Relaxed surfaces of CuGeInS4 (I-4)

Miller indices refer to the conventional cell with roughly a = 5.3 Å, c = 10.6 Å. A slab's termination, or an adsorbate's site, needn't be the most stable one. Unless it was free, the lattice is the bulk crystal's, which may come from another functional.

A (100) slab (4 Cu, 4 Ge, 4 In and 16 S atoms), relaxed in r2SCAN+rVV10:
28
Lattice="5.2242 0 0 0 10.589 0 0 0 25.1658" pbc="T T F"
S 4.239 1.036 6.905
S 1.296 4.137 7.263
In 2.805 2.35 8.179
Cu 5.035 0.414 8.842
Ge 0.451 4.895 9.054
S 1.427 6.739 9.722
S 3.745 9.359 9.812
S 3.948 4.013 9.958
S 1.341 1.431 10.065
Ge 2.621 0.062 11.245
Cu 2.55 5.329 11.206
In 5.165 8.002 11.296
S 4.08 1.29 12.442
S 1.119 4.046 12.485
S 3.756 6.585 12.724
S 1.493 9.341 12.681
In 2.671 2.707 13.869
Ge 5.215 5.356 13.921
Cu 0.063 0.035 13.96
S 1.271 6.725 15.101
S 3.889 9.308 15.207
S 1.185 1.445 15.444
S 4.091 4.064 15.354
Ge 2.161 10.19 16.111
Cu 2.801 5.709 16.324
In 5.031 7.644 16.987
S 1.316 9.432 17.903
S 3.598 6.33 18.261

A (100) slab (6 Cu, 6 Ge, 6 In and 24 S atoms), relaxed in r2SCAN+rVV10 with the first 18 atoms held:
42
Lattice="5.2242 0 0 0 10.589 0 0 0 30.39" pbc="T T F"
S 4.016 1.304 12.394
S 1.117 3.991 12.485
S 1.495 9.285 12.681
S 3.82 6.598 12.772
Cu 0 0 13.889
In 2.612 2.647 13.889
Ge 0 5.295 13.889
S 1.404 6.598 15.006
S 3.729 9.285 15.097
S 4.107 3.991 15.293
S 1.208 1.304 15.384
Ge 2.612 0 16.501
Cu 2.612 5.295 16.501
In 0 7.942 16.501
S 4.016 1.304 17.618
S 1.117 3.991 17.709
S 1.495 9.285 17.905
S 3.82 6.598 17.996
S 4.175 1.023 6.886
S 1.257 4.105 7.234
In 2.758 2.321 8.194
Cu 4.982 0.375 8.809
Ge 0.398 4.876 9.008
S 1.444 6.656 9.745
S 3.716 9.316 9.8
S 1.285 1.372 10.047
S 3.929 3.996 9.964
Ge 2.586 0.026 11.236
Cu 2.596 5.315 11.288
In 5.184 7.988 11.256
Cu 0.016 0.02 19.102
In 2.652 2.693 19.134
Ge 0.026 5.321 19.154
S 1.327 6.667 20.343
S 3.908 9.291 20.426
S 1.168 1.362 20.645
S 4.121 4.021 20.59
Ge 2.214 10.171 21.382
Cu 2.855 5.669 21.581
In 5.079 7.615 22.196
S 1.355 9.4 23.156
S 3.661 6.317 23.504
